Relaxed structures from a DFT study of Rh(CH3CH(CH2)CH3)Cl2 adsorbed on Al/Rh-terminated RhAl(110)

They can include metastable forms and reference structures, such as a clean host or a free molecule. Learned potentials proposed many of the starting structures, and made any amorphous part.

A slab (Al32C4Cl2H9Rh33), relaxed in rev-vdW-DF2 with the first 32 atoms held:
80
Lattice="10.3569 0 0 -3.4523 9.7646 0 0 0 25" pbc="T T F"
Rh 0.863 1.221 6
Al 3.452 1.221 6
Rh 6.042 1.221 6
Al 8.631 1.221 6
Al 0 3.662 6
Rh 2.589 3.662 6
Al 5.178 3.662 6
Rh 7.768 3.662 6
Rh -0.863 6.103 6
Al 1.726 6.103 6
Rh 4.315 6.103 6
Al 6.905 6.103 6
Al -1.726 8.544 6
Rh 0.863 8.544 6
Al 3.452 8.544 6
Rh 6.042 8.544 6
Al 0 0 8.114
Rh 2.589 0 8.114
Al 5.178 0 8.114
Rh 7.768 0 8.114
Rh -0.863 2.441 8.114
Al 1.726 2.441 8.114
Rh 4.315 2.441 8.114
Al 6.905 2.441 8.114
Al -1.726 4.882 8.114
Rh 0.863 4.882 8.114
Al 3.452 4.882 8.114
Rh 6.042 4.882 8.114
Rh -2.589 7.324 8.114
Al 0 7.324 8.114
Rh 2.589 7.324 8.114
Al 5.179 7.324 8.114
Rh 0.866 1.216 10.178
Al 3.452 1.213 10.24
Rh 6.034 1.224 10.185
Al 8.633 1.221 10.229
Rh 2.591 3.664 10.203
Al 5.191 3.653 10.248
Rh 7.773 3.661 10.185
Rh -0.858 6.1 10.202
Al 1.732 6.113 10.244
Rh 4.316 6.108 10.2
Al 6.903 6.097 10.243
Rh 0.86 8.543 10.187
Rh 6.046 8.534 10.2
Al 0.009 3.66 10.263
Al -1.735 8.539 10.264
Al 3.442 8.555 10.253
Rh 7.782 0.047 12.242
Rh 2.582 0.004 12.259
Rh -0.853 2.413 12.254
Rh 4.316 2.4 12.263
Al 3.506 4.796 12.329
Rh 6.104 4.834 12.25
Rh 0.87 4.95 12.3
Rh 7.778 7.241 12.296
Rh 2.576 7.343 12.259
Al 1.707 2.425 12.383
Al 6.924 2.435 12.427
Al -1.673 4.823 12.39
Al -0.033 7.367 12.387
Al 5.143 7.436 12.393
Al 1.745 9.749 12.421
Al -3.444 9.759 12.428
Rh 4.251 6.003 14.272
H 4.299 2.807 14.498
Cl 6.526 6.792 14.511
Cl 1.984 5.344 14.575
H 6.279 3.929 15.503
C 4.542 2.656 15.579
H 5.08 1.7 15.668
H 3.577 2.563 16.105
C 5.371 3.817 16.123
C 4.62 5.141 16.149
H 3.636 5.034 16.633
H 5.194 5.926 16.666
H 6.406 2.548 17.57
C 5.833 3.487 17.558
H 6.471 4.286 17.962
H 4.967 3.368 18.229

A slab (Al32C4Cl2H9Rh33), relaxed in rev-vdW-DF2 with the first 32 atoms held:
80
Lattice="10.3569 0 0 -3.4523 9.7646 0 0 0 25" pbc="T T F"
Rh 0.863 1.221 6
Al 3.452 1.221 6
Rh 6.042 1.221 6
Al 8.631 1.221 6
Al 0 3.662 6
Rh 2.589 3.662 6
Al 5.178 3.662 6
Rh 7.768 3.662 6
Rh -0.863 6.103 6
Al 1.726 6.103 6
Rh 4.315 6.103 6
Al 6.905 6.103 6
Al -1.726 8.544 6
Rh 0.863 8.544 6
Al 3.452 8.544 6
Rh 6.042 8.544 6
Al 0 0 8.114
Rh 2.589 0 8.114
Al 5.178 0 8.114
Rh 7.768 0 8.114
Rh -0.863 2.441 8.114
Al 1.726 2.441 8.114
Rh 4.315 2.441 8.114
Al 6.905 2.441 8.114
Al -1.726 4.882 8.114
Rh 0.863 4.882 8.114
Al 3.452 4.882 8.114
Rh 6.042 4.882 8.114
Rh -2.589 7.324 8.114
Al 0 7.324 8.114
Rh 2.589 7.324 8.114
Al 5.179 7.324 8.114
Rh 0.861 1.218 10.219
Rh 6.041 1.221 10.179
Rh 7.796 3.643 10.195
Rh 2.59 3.668 10.195
Al 5.188 3.673 10.234
Rh -0.861 6.102 10.182
Al 1.733 6.115 10.236
Rh 4.316 6.104 10.178
Al 6.897 6.092 10.233
Al 3.445 8.534 10.232
Rh 6.04 8.54 10.196
Rh 0.836 8.565 10.195
Al 3.448 1.228 10.254
Al 8.632 1.21 10.254
Al 0.007 3.66 10.257
Al -1.736 8.543 10.256
Rh 4.356 2.466 12.235
Rh 0.866 4.928 12.246
Rh 6.053 4.878 12.243
Rh 2.581 7.334 12.241
Rh 7.757 7.277 12.237
Rh 4.277 9.737 12.234
Rh 2.567 0.012 12.304
Rh -0.856 2.419 12.303
Al 1.792 2.539 12.392
Al 6.899 2.457 12.402
Al 3.489 4.927 12.438
Al 8.613 4.875 12.408
Al 0.014 7.333 12.399
Al 6.84 9.668 12.45
Al 1.728 9.752 12.406
Al 5.154 7.288 12.464
Rh 0.94 1.338 14.302
Cl 9.253 2.468 14.713
Cl -0.663 9.646 14.716
H 1.201 4.394 14.929
H 3.107 2.85 15.534
C 1.66 4.401 15.935
H 2.399 5.217 15.956
C 1.325 1.901 16.303
C 2.313 3.061 16.277
H 0.861 4.645 16.654
H 1.737 1.004 16.784
H 0.374 2.169 16.782
C 3.004 3.144 17.653
H 3.734 3.968 17.662
H 3.535 2.211 17.889
H 2.266 3.331 18.449

A slab (Al32C4Cl2H9Rh33), relaxed in rev-vdW-DF2 with the first 32 atoms held:
80
Lattice="10.3569 0 0 -3.4523 9.7646 0 0 0 25" pbc="T T F"
Rh 0.863 1.221 6
Al 3.452 1.221 6
Rh 6.042 1.221 6
Al 8.631 1.221 6
Al 0 3.662 6
Rh 2.589 3.662 6
Al 5.178 3.662 6
Rh 7.768 3.662 6
Rh -0.863 6.103 6
Al 1.726 6.103 6
Rh 4.315 6.103 6
Al 6.905 6.103 6
Al -1.726 8.544 6
Rh 0.863 8.544 6
Al 3.452 8.544 6
Rh 6.042 8.544 6
Al 0 0 8.114
Rh 2.589 0 8.114
Al 5.178 0 8.114
Rh 7.768 0 8.114
Rh -0.863 2.441 8.114
Al 1.726 2.441 8.114
Rh 4.315 2.441 8.114
Al 6.905 2.441 8.114
Al -1.726 4.882 8.114
Rh 0.863 4.882 8.114
Al 3.452 4.882 8.114
Rh 6.042 4.882 8.114
Rh -2.589 7.324 8.114
Al 0 7.324 8.114
Rh 2.589 7.324 8.114
Al 5.179 7.324 8.114
Rh 0.864 1.222 10.219
Rh 6.043 1.219 10.181
Rh 7.795 3.641 10.195
Rh 2.592 3.665 10.196
Al 5.186 3.672 10.232
Rh -0.865 6.103 10.181
Al 1.733 6.114 10.232
Rh 4.314 6.101 10.178
Al 6.898 6.09 10.235
Al 3.443 8.534 10.235
Rh 6.04 8.54 10.198
Rh 0.834 8.563 10.195
Al 3.45 1.231 10.254
Al 8.636 1.213 10.256
Al 0.011 3.663 10.254
Al -1.735 8.546 10.256
Rh 4.355 2.468 12.235
Rh 0.875 4.928 12.235
Rh 6.049 4.871 12.241
Rh 2.577 7.327 12.241
Rh 7.761 7.279 12.242
Rh 4.276 9.743 12.242
Rh 2.576 0.022 12.302
Rh -0.838 2.435 12.302
Al 6.904 2.457 12.408
Al 8.616 4.877 12.399
Al 0.016 7.328 12.408
Al 5.144 7.274 12.431
Al 1.728 9.748 12.399
Al 6.84 9.672 12.408
Al 1.792 2.534 12.45
Al 3.477 4.917 12.466
Rh 0.793 1.116 14.322
Cl 9.348 2.619 14.708
Cl -0.637 9.692 14.706
H 7.195 7.845 14.996
H 5.018 9.373 14.996
C 7.136 7.873 16.1
C 5.065 9.326 16.1
C 0.471 0.654 16.376
H 6.529 7.012 16.418
H 4.462 8.461 16.418
H 8.043 0.476 16.486
H -2.199 7.74 16.485
C 6.509 9.183 16.588
H 1.473 0.527 16.805
H 0.008 1.552 16.805
H 6.459 9.11 17.699

A slab (Al32C4Cl2H9Rh33), relaxed in rev-vdW-DF2 with the first 32 atoms held:
80
Lattice="10.3569 0 0 -3.4523 9.7646 0 0 0 25" pbc="T T F"
Rh 0.863 1.221 6
Al 3.452 1.221 6
Rh 6.042 1.221 6
Al 8.631 1.221 6
Al 0 3.662 6
Rh 2.589 3.662 6
Al 5.178 3.662 6
Rh 7.768 3.662 6
Rh -0.863 6.103 6
Al 1.726 6.103 6
Rh 4.315 6.103 6
Al 6.905 6.103 6
Al -1.726 8.544 6
Rh 0.863 8.544 6
Al 3.452 8.544 6
Rh 6.042 8.544 6
Al 0 0 8.114
Rh 2.589 0 8.114
Al 5.178 0 8.114
Rh 7.768 0 8.114
Rh -0.863 2.441 8.114
Al 1.726 2.441 8.114
Rh 4.315 2.441 8.114
Al 6.905 2.441 8.114
Al -1.726 4.882 8.114
Rh 0.863 4.882 8.114
Al 3.452 4.882 8.114
Rh 6.042 4.882 8.114
Rh -2.589 7.324 8.114
Al 0 7.324 8.114
Rh 2.589 7.324 8.114
Al 5.179 7.324 8.114
Rh 0.864 1.217 10.186
Al 3.453 1.217 10.227
Rh 6.053 1.22 10.2
Al 8.637 1.225 10.246
Al 0.012 3.654 10.248
Rh 2.584 3.668 10.182
Rh 7.765 3.66 10.202
Rh -0.866 6.101 10.202
Al 1.733 6.106 10.241
Rh 4.316 6.105 10.188
Al 6.897 6.093 10.243
Rh 0.869 8.541 10.176
Rh 6.045 8.542 10.202
Al 5.166 3.667 10.253
Al -1.722 8.537 10.261
Al 3.454 8.554 10.265
Rh 4.274 2.41 12.239
Rh 2.617 0.001 12.25
Rh 7.849 0.017 12.299
Rh -0.801 2.407 12.255
Al -1.623 4.863 12.336
Rh 0.904 4.897 12.263
Rh 6.02 4.887 12.26
Rh 2.582 7.328 12.26
Rh 7.705 7.296 12.296
Al 1.739 2.43 12.416
Al 6.784 2.434 12.39
Al 3.471 4.87 12.429
Al 0.009 7.347 12.386
Al 5.124 7.339 12.386
Al -3.381 9.736 12.389
Al 1.729 9.754 12.423
Rh 7.84 3.731 14.278
Cl 7.788 1.335 14.519
H 0.521 4.765 14.592
Cl 7.692 6.099 14.556
H 0.329 2.195 14.894
C 0.53 4.882 15.703
H 0.052 5.846 15.929
C 0.456 2.375 15.976
H 1.584 4.926 16.015
H 1.535 2.38 16.193
C 8.652 3.716 16.225
C -0.19 3.704 16.363
H -0.002 1.526 16.506
H 8.199 2.828 16.694
H 8.216 4.623 16.672
H -0.03 3.832 17.459

A slab (Al32C4Cl2H9Rh33), relaxed in rev-vdW-DF2 with the first 32 atoms held:
80
Lattice="10.3569 0 0 -3.4523 9.7646 0 0 0 25" pbc="T T F"
Rh 0.863 1.221 6
Al 3.452 1.221 6
Rh 6.042 1.221 6
Al 8.631 1.221 6
Al 0 3.662 6
Rh 2.589 3.662 6
Al 5.178 3.662 6
Rh 7.768 3.662 6
Rh -0.863 6.103 6
Al 1.726 6.103 6
Rh 4.315 6.103 6
Al 6.905 6.103 6
Al -1.726 8.544 6
Rh 0.863 8.544 6
Al 3.452 8.544 6
Rh 6.042 8.544 6
Al 0 0 8.114
Rh 2.589 0 8.114
Al 5.178 0 8.114
Rh 7.768 0 8.114
Rh -0.863 2.441 8.114
Al 1.726 2.441 8.114
Rh 4.315 2.441 8.114
Al 6.905 2.441 8.114
Al -1.726 4.882 8.114
Rh 0.863 4.882 8.114
Al 3.452 4.882 8.114
Rh 6.042 4.882 8.114
Rh -2.589 7.324 8.114
Al 0 7.324 8.114
Rh 2.589 7.324 8.114
Al 5.179 7.324 8.114
Rh 0.873 1.212 10.185
Al 3.454 1.227 10.23
Rh 6.034 1.224 10.185
Al 8.632 1.219 10.227
Al -0.007 3.656 10.239
Rh 2.581 3.669 10.179
Al 5.179 3.661 10.235
Rh 7.761 3.666 10.185
Rh -0.874 6.106 10.231
Al 1.72 6.107 10.234
Rh 4.305 6.108 10.179
Al 6.898 6.098 10.229
Rh 6.052 8.537 10.185
Rh 0.855 8.552 10.232
Al 3.454 8.553 10.24
Al -1.733 8.549 10.307
Rh 7.774 0.032 12.242
Rh 9.466 2.423 12.241
Rh 4.304 2.466 12.229
Rh 6.013 4.885 12.229
Rh 2.538 0.14 12.298
Rh 0.872 4.868 12.259
Rh 2.605 7.32 12.259
Rh 7.616 7.324 12.294
Al 5.239 0.009 12.428
Al 6.89 2.45 12.448
Al 1.669 2.471 12.379
Al 8.643 4.819 12.424
Al 3.468 4.871 12.376
Al 0.025 7.304 12.362
Al 5.129 7.367 12.38
Al 10.339 0.011 12.497
H 0.837 5.141 14.377
H 2.328 7.257 14.395
Rh -0.901 7.944 14.449
Cl 3.86 0.135 14.517
Cl 8.046 6.055 14.51
C 1.038 5.028 15.479
C 2.488 7.095 15.497
H 1.92 4.379 15.587
H 3.399 6.488 15.611
H 0.16 4.514 15.897
H 2.665 8.092 15.927
C 1.269 6.402 16.1
C 0.022 7.277 16.176
H -0.781 6.741 16.711
H 0.244 8.206 16.728
H 1.534 6.208 17.165
